Relaxed structures: Fm-3m BaF2(111) on F-43m ZnTe(111)A

4 cells of BaF2(111) on 4 of ZnTe(111)A, with [1-10] along [10-1]; the film is strained by −1.1% and −1.1% in the plane and +1.1% along its normal. The learned potential PET-MAD placed the film on the substrate, for up to three pairs of terminations. DFT then relaxed up to 6 Å on each side of the interface, with the rest of the substrate held and the rest of the film rigid, and the same atoms of each slab alone.

The interface (24 Ba, 48 F, 28 Te and 28 Zn atoms), relaxed in r2SCAN+rVV10:
128
Lattice="8.606 0 0 4.303 7.453 0 0 0 57.6" pbc="T T F"
Zn 4.48 4.846 6.686
Te 8.591 2.471 7.479
Te 10.942 6.079 7.493
Te 6.422 6.269 7.648
Te 4.25 2.465 7.698
Zn 8.791 7.333 8.356
Zn 8.577 0.162 8.615
Zn 6.592 3.674 8.572
Zn 10.587 3.662 8.615
Te 8.615 7.445 11.054
Te 8.598 0 11.217
Te 6.452 3.727 11.184
Te 10.753 3.731 11.223
Zn 2.152 1.242 12.038
Zn 6.455 1.242 12.038
Zn 4.303 4.969 12.038
Zn 8.606 4.969 12.038
Te 2.152 1.242 14.673
Te 6.455 1.242 14.673
Te 4.303 4.969 14.673
Te 8.606 4.969 14.673
Zn 4.303 2.484 15.551
Zn 8.606 2.484 15.551
Zn 6.455 6.211 15.551
Zn 10.758 6.211 15.551
Te 4.303 2.484 18.186
Te 8.606 2.484 18.186
Te 6.455 6.211 18.186
Te 10.758 6.211 18.186
Zn 0 0 19.065
Zn 4.303 0 19.065
Zn 2.152 3.726 19.065
Zn 6.455 3.726 19.065
Te 0 0 21.7
Te 4.303 0 21.7
Te 2.151 3.726 21.7
Te 6.455 3.726 21.7
Zn 2.152 1.242 22.578
Zn 6.455 1.242 22.578
Zn 4.303 4.969 22.578
Zn 8.606 4.969 22.578
Te 2.143 1.235 25.204
Te 6.469 1.239 25.204
Te 4.309 4.979 25.204
Te 8.616 4.972 25.235
Zn 4.303 2.482 26.011
Zn 8.607 2.485 26.121
Zn 6.458 6.208 26.121
Zn 10.767 6.214 26.125
Te 4.301 2.478 28.673
Te 8.607 2.278 28.755
Te 6.279 6.308 28.756
Te 10.972 6.33 28.76
Zn 6.571 3.789 29.11
Zn 10.634 3.808 29.107
Zn 8.619 7.298 29.107
F 2.153 3.731 31.209
F 6.467 3.727 31.211
F 8.616 7.443 31.209
F 4.312 7.451 31.676
Ba 2.139 1.228 32.06
Ba 6.484 1.227 32.064
Ba 4.31 4.991 32.065
Ba 8.613 4.966 32.106
F 4.31 2.481 32.987
F 8.614 2.542 33.012
F 6.514 6.179 33.012
F 10.712 6.178 33.013
F 2.158 1.238 34.712
F 6.462 1.238 34.714
F 4.31 4.965 34.714
F 8.613 4.965 34.746
Ba 4.31 2.48 35.649
Ba 8.613 2.478 35.661
Ba 6.459 6.208 35.661
Ba 10.766 6.208 35.661
F 2.158 3.722 36.578
F 6.461 3.722 36.578
F 4.31 7.449 36.578
F 8.613 7.449 36.578
F 4.31 2.48 38.342
F 8.613 2.48 38.342
F 6.461 6.207 38.342
F 10.764 6.207 38.342
Ba 2.158 3.722 39.256
Ba 6.461 3.722 39.256
Ba 4.31 7.449 39.256
Ba 8.613 7.449 39.256
F 2.158 1.238 40.17
F 6.461 1.238 40.17
F 4.31 4.964 40.17
F 8.613 4.964 40.17
F 2.158 3.722 41.933
F 6.461 3.722 41.933
F 4.31 7.449 41.933
F 8.613 7.449 41.933
Ba 2.158 1.238 42.847
Ba 6.461 1.238 42.847
Ba 4.31 4.964 42.847
Ba 8.613 4.964 42.847
F 4.31 2.48 43.761
F 8.613 2.48 43.761
F 6.461 6.207 43.761
F 10.764 6.207 43.761
F 2.158 1.238 45.524
F 6.461 1.238 45.524
F 4.31 4.964 45.524
F 8.613 4.964 45.524
Ba 4.306 2.481 46.449
Ba 8.609 2.481 46.449
Ba 6.457 6.207 46.449
Ba 10.76 6.207 46.449
F 2.159 3.72 47.381
F 6.462 3.72 47.381
F 4.311 7.447 47.381
F 8.614 7.447 47.381
F 4.309 2.483 49.105
F 8.612 2.483 49.105
F 6.46 6.21 49.105
F 10.763 6.21 49.105
Ba 0.004 0 50.038
Ba 4.307 0 50.038
Ba 2.156 3.727 50.038
Ba 6.459 3.727 50.038
F 2.159 1.239 50.894
F 6.462 1.239 50.894
F 4.31 4.966 50.894
F 8.613 4.966 50.894

The strained slab of Fm-3m BaF2(111) alone (24 Ba and 48 F atoms), relaxed in r2SCAN+rVV10:
72
Lattice="8.606 0 0 4.303 7.453 0 0 0 33.6" pbc="T T F"
F 2.158 3.716 6.958
F 6.46 3.716 6.957
F 4.31 7.443 6.962
F 8.611 7.444 6.958
Ba 2.155 1.23 7.814
Ba 6.457 1.23 7.814
Ba 4.306 4.955 7.814
Ba 8.609 4.957 7.814
F 4.308 2.472 8.748
F 8.611 2.473 8.747
F 6.461 6.197 8.747
F 10.762 6.198 8.746
F 2.158 1.234 10.469
F 6.461 1.234 10.47
F 4.309 4.961 10.469
F 8.613 4.961 10.47
Ba 4.308 2.473 11.402
Ba 8.611 2.474 11.402
Ba 6.459 6.2 11.402
Ba 10.762 6.2 11.402
F 2.158 3.717 12.326
F 6.461 3.717 12.326
F 4.309 7.443 12.326
F 8.612 7.443 12.326
F 4.309 2.475 14.09
F 8.612 2.475 14.09
F 6.461 6.201 14.09
F 10.764 6.201 14.09
Ba 2.158 3.717 15.004
Ba 6.461 3.717 15.004
Ba 4.309 7.443 15.004
Ba 8.612 7.443 15.004
F 2.158 1.232 15.918
F 6.461 1.232 15.918
F 4.309 4.959 15.918
F 8.612 4.959 15.918
F 2.158 3.717 17.681
F 6.461 3.717 17.681
F 4.309 7.443 17.681
F 8.612 7.443 17.681
Ba 2.158 1.232 18.595
Ba 6.461 1.232 18.595
Ba 4.309 4.959 18.595
Ba 8.612 4.959 18.595
F 4.309 2.475 19.509
F 8.612 2.475 19.509
F 6.461 6.201 19.509
F 10.764 6.201 19.509
F 2.158 1.232 21.272
F 6.461 1.232 21.272
F 4.309 4.959 21.272
F 8.612 4.959 21.272
Ba 4.305 2.475 22.198
Ba 8.608 2.475 22.198
Ba 6.457 6.202 22.198
Ba 10.76 6.202 22.198
F 2.158 3.715 23.13
F 6.461 3.715 23.13
F 4.31 7.442 23.13
F 8.613 7.442 23.13
F 4.308 2.478 24.854
F 8.611 2.478 24.854
F 6.46 6.205 24.854
F 10.763 6.205 24.854
Ba 2.155 3.721 25.786
Ba 6.458 3.721 25.786
Ba 4.306 7.448 25.786
Ba 8.609 7.448 25.786
F 2.158 1.234 26.642
F 6.461 1.234 26.642
F 4.309 4.96 26.642
F 8.612 4.96 26.642

The interface (24 Ba, 48 F, 28 Te and 28 Zn atoms), relaxed in r2SCAN+rVV10:
128
Lattice="8.606 0 0 4.303 7.453 0 0 0 60.48" pbc="T T F"
Te 4.363 2.514 7.38
Te 8.567 2.516 7.378
Te 6.464 6.159 7.376
Zn 0.505 0.29 8.53
Zn 3.817 0.288 8.527
Zn 2.161 3.158 8.525
Zn 6.464 3.732 8.492
Te 6.459 3.728 11.118
Te 10.761 3.743 11.082
Te 8.62 7.446 11.086
Te 12.898 7.447 11.086
Zn 2.152 1.244 11.976
Zn 6.455 1.262 11.969
Zn 4.322 4.961 11.969
Zn 8.593 4.961 11.969
Te 2.152 1.242 14.604
Te 6.455 1.242 14.604
Te 4.303 4.969 14.604
Te 8.606 4.969 14.604
Zn 4.303 2.484 15.482
Zn 8.606 2.484 15.482
Zn 6.455 6.211 15.482
Zn 10.758 6.211 15.482
Te 4.303 2.484 18.117
Te 8.606 2.484 18.117
Te 6.455 6.211 18.117
Te 10.758 6.211 18.117
Zn 0 0 18.996
Zn 4.303 0 18.996
Zn 2.152 3.726 18.996
Zn 6.455 3.726 18.996
Te 0 0 21.631
Te 4.303 0 21.631
Te 2.151 3.726 21.631
Te 6.455 3.726 21.631
Zn 2.152 1.242 22.509
Zn 6.455 1.242 22.509
Zn 4.303 4.969 22.509
Zn 8.606 4.969 22.509
Te 2.152 1.242 25.144
Te 6.455 1.242 25.144
Te 4.303 4.969 25.144
Te 8.606 4.969 25.144
Zn 4.291 2.49 25.929
Zn 8.615 2.49 25.918
Zn 10.756 6.198 25.929
Zn 6.451 6.208 26.319
Te 4.315 2.483 28.531
Te 8.586 2.473 28.515
Te 10.76 6.222 28.531
Zn 10.748 3.721 28.753
Te 6.46 6.215 29.21
Zn 4.537 0.137 29.764
Zn 8.374 0.132 29.764
Zn 6.455 3.462 29.763
Te 6.455 1.245 31.389
F 6.458 6.216 33.335
F 4.245 2.524 33.462
F 8.668 2.523 33.458
F 10.759 6.145 33.46
Ba 4.305 0.004 34.277
Ba 8.606 0.005 34.276
Ba 6.456 3.73 34.276
Ba 10.759 3.731 34.344
F 2.153 1.212 35.231
F 6.457 1.247 35.221
F 4.334 4.99 35.231
F 8.578 4.99 35.232
F 4.309 0.007 36.934
F 8.605 0.006 36.934
F 6.457 3.728 36.934
F 2.154 3.731 36.964
Ba 2.154 1.241 37.881
Ba 6.457 1.246 37.874
Ba 4.31 4.976 37.881
Ba 8.603 4.976 37.881
F 4.306 2.489 38.799
F 8.609 2.489 38.799
F 6.457 6.215 38.799
F 10.76 6.215 38.799
F 2.154 1.247 40.563
F 6.457 1.247 40.563
F 4.306 4.973 40.563
F 8.609 4.973 40.563
Ba 4.306 2.489 41.477
Ba 8.609 2.489 41.477
Ba 6.457 6.215 41.477
Ba 10.76 6.215 41.477
F 0.003 0.005 42.391
F 4.305 0.005 42.391
F 2.154 3.731 42.391
F 6.457 3.731 42.391
F 4.306 2.489 44.154
F 8.609 2.489 44.154
F 6.457 6.215 44.154
F 10.76 6.215 44.154
Ba 0.003 0.005 45.068
Ba 4.305 0.005 45.068
Ba 2.154 3.731 45.068
Ba 6.457 3.731 45.068
F 2.154 1.247 45.982
F 6.457 1.247 45.982
F 4.306 4.973 45.982
F 8.609 4.973 45.982
F 0.003 0.005 47.745
F 4.306 0.005 47.745
F 2.154 3.731 47.745
F 6.457 3.731 47.745
Ba 2.15 1.247 48.671
Ba 6.453 1.247 48.671
Ba 4.302 4.974 48.671
Ba 8.605 4.974 48.671
F 4.306 2.487 49.602
F 8.609 2.487 49.602
F 6.458 6.214 49.602
F 10.761 6.214 49.602
F 2.153 1.25 51.326
F 6.456 1.25 51.326
F 4.305 4.977 51.326
F 8.608 4.977 51.326
Ba 4.303 2.494 52.259
Ba 8.606 2.494 52.259
Ba 6.454 6.22 52.259
Ba 10.757 6.22 52.259
F 0.003 0.006 53.115
F 4.306 0.006 53.115
F 2.154 3.733 53.115
F 6.457 3.733 53.115
